Relaxed structures from a DFT study of the aqueous equilibrium [HfF2(OH)4]²⁻ + HF ⇌ [HfF3(OH)3]²⁻ + H2O

They can include metastable forms and fragments. Learned potentials proposed many of the starting structures.

A dissolved species (3 F, 3 H, 1 Hf and 3 O atoms, charge -2, singlet), relaxed in B3LYP-D4 in a continuum of water:
10
pbc="F F F"
Hf -0.289 -0.23 -0.124
F 0.14 -2.249 -0.106
F -1.775 -0.635 1.254
F -1.65 -0.631 -1.619
O 1.148 0.013 1.37
O -0.816 1.78 -0.003
O 1.071 0.167 -1.656
H 1.665 -0.742 1.682
H 1.974 0.434 -1.438
H -1.467 2.094 0.639

A dissolved species (3 F, 3 H, 1 Hf and 3 O atoms, charge -2, singlet), relaxed in B3LYP-D4 in a continuum of water:
10
pbc="F F F"
Hf 0.227 -0.247 -0.342
F 0.065 -2.208 -0.952
F -0.435 0.283 -2.226
F 2.154 -0.235 -1.079
O 0.293 1.784 0.124
O 1.09 -0.738 1.493
O -1.719 -0.463 0.382
H -0.054 2.445 -0.491
H 0.528 -0.9 2.262
H -2.149 0.279 0.828

A dissolved species (3 F, 3 H, 1 Hf and 3 O atoms, charge -2, singlet), relaxed in B3LYP-D4 in a continuum of water:
10
pbc="F F F"
Hf -0.244 -0.194 0.455
F -2.167 0.2 1.087
F 0.39 0.087 2.396
F -0.566 -2.179 0.91
O 0.178 1.831 0.172
O 1.656 -0.791 -0.172
O -1.06 -0.407 -1.456
H 0.021 2.239 -0.691
H 2.281 -0.134 -0.506
H -0.488 -0.651 -2.196

A dissolved species (3 F, 3 H, 1 Hf and 3 O atoms, charge -2, singlet), relaxed in B3LYP-D4 in a continuum of water:
10
pbc="F F F"
Hf 0.033 -0.094 0.177
F -1.028 -1.126 1.613
F 1.4 -1.619 0.206
F -1.305 1.444 0.398
O 0.989 0.842 -1.417
O -1.187 -1.042 -1.254
O 1.254 0.857 1.591
H 0.735 0.669 -2.334
H -1.894 -1.634 -0.963
H 1.003 1.704 1.983

A dissolved species (3 F, 3 H, 1 Hf and 3 O atoms, charge -2, singlet), relaxed in B3LYP-D4 in a continuum of water:
10
pbc="F F F"
Hf 0.123 -0.322 0.104
F 0.488 -2.086 1.105
F -1.779 -0.376 0.868
F 2.106 -0.304 -0.404
O 0.673 0.883 1.733
O -0.303 1.339 -1.095
O -0.426 -1.497 -1.544
H 0.006 1.235 2.338
H -0.722 -1.097 -2.372
H -0.165 2.225 -0.732

A dissolved species with 12 outer waters (3 F, 27 H, 1 Hf and 15 O atoms, charge -2, singlet), relaxed in B3LYP-D4 in a continuum of water:
46
pbc="F F F"
Hf 0.583 -0.611 0.344
F -0.683 0.454 1.605
F 2.018 -0.473 1.813
F -0.098 -2.349 1.218
O 1.44 1.112 -0.468
O 1.759 -1.849 -0.875
O -0.969 -0.593 -1.057
H 0.944 1.498 -1.218
H 2.474 -1.379 -1.34
H -0.899 -1.271 -1.756
O -1.871 3.66 -0.844
H -2.76 3.235 -0.791
H -1.467 3.519 0.046
O 3.396 -3.642 0.3
H 3.815 -4.149 -0.411
H 2.734 -3.053 -0.157
O -3.567 -0.233 -0.392
H -2.619 -0.364 -0.667
H -3.539 -0.337 0.586
O -0.581 1.787 -2.436
H -0.815 0.933 -1.998
H -1.039 2.474 -1.895
O 3.952 0.262 -1.296
H 4.259 -0.219 -0.498
H 3.082 0.641 -1.023
O -3.144 -0.464 2.374
H -2.965 -1.43 2.44
H -2.259 -0.08 2.2
O -2.366 -3.148 2.382
H -1.521 -2.923 1.926
H -2.869 -3.665 1.735
O 2.043 3.207 1.074
H 1.878 2.425 0.473
H 2.363 3.911 0.49
O 4.551 -1.186 1.109
H 4.335 -2.103 0.829
H 3.693 -0.867 1.466
O -4.301 2.337 -0.828
H -4.872 2.58 -0.084
H -4.044 1.39 -0.657
O -0.689 3.188 1.628
H 0.274 3.333 1.472
H -0.76 2.211 1.675
O 0.035 -2.795 -2.755
H 0.336 -2.482 -3.621
H 0.734 -2.493 -2.117

A dissolved species with 12 outer waters (3 F, 27 H, 1 Hf and 15 O atoms, charge -2, singlet), relaxed in B3LYP-D4 in a continuum of water:
46
pbc="F F F"
Hf -0.343 -0.572 0.201
F -2.313 -0.22 0.681
F 0.137 -0.028 2.124
F -0.587 -2.527 0.844
O -0.061 1.422 -0.382
O 1.663 -1.024 -0.224
O -0.981 -1.108 -1.719
H -0.385 1.668 -1.265
H 2.256 -0.255 -0.293
H -0.344 -1.636 -2.239
O -3.533 3.588 0.575
H -2.591 3.553 0.861
H -3.634 2.815 -0.023
O 0.544 2.331 3.402
H 1.423 2.607 3.054
H 0.398 1.446 3.001
O -3.754 1.277 -1.051
H -3.089 1.372 -1.77
H -3.289 0.719 -0.389
O 1.429 -2.563 -2.53
H 1.638 -1.948 -1.786
H 1.173 -3.377 -2.048
O 2.972 3.067 2.235
H 2.861 2.664 1.336
H 2.981 4.023 2.079
O -0.82 3.484 1.209
H -0.455 3.199 2.076
H -0.547 2.745 0.604
O -1.623 1.244 -2.877
H -1.37 0.327 -2.58
H -1.724 1.194 -3.838
O 2.581 1.817 -0.167
H 1.592 1.751 -0.301
H 2.921 2.271 -0.952
O 0.776 -4.532 -0.545
H 1.631 -4.28 -0.135
H 0.15 -3.919 -0.109
O 1.083 -3.449 2.872
H 1.867 -3.417 2.286
H 0.374 -3.128 2.28
O 2.899 -3.191 0.735
H 3.854 -3.147 0.587
H 2.518 -2.338 0.376
O -3.619 -1.633 -2.215
H -4.005 -0.786 -1.936
H -2.651 -1.504 -2.044
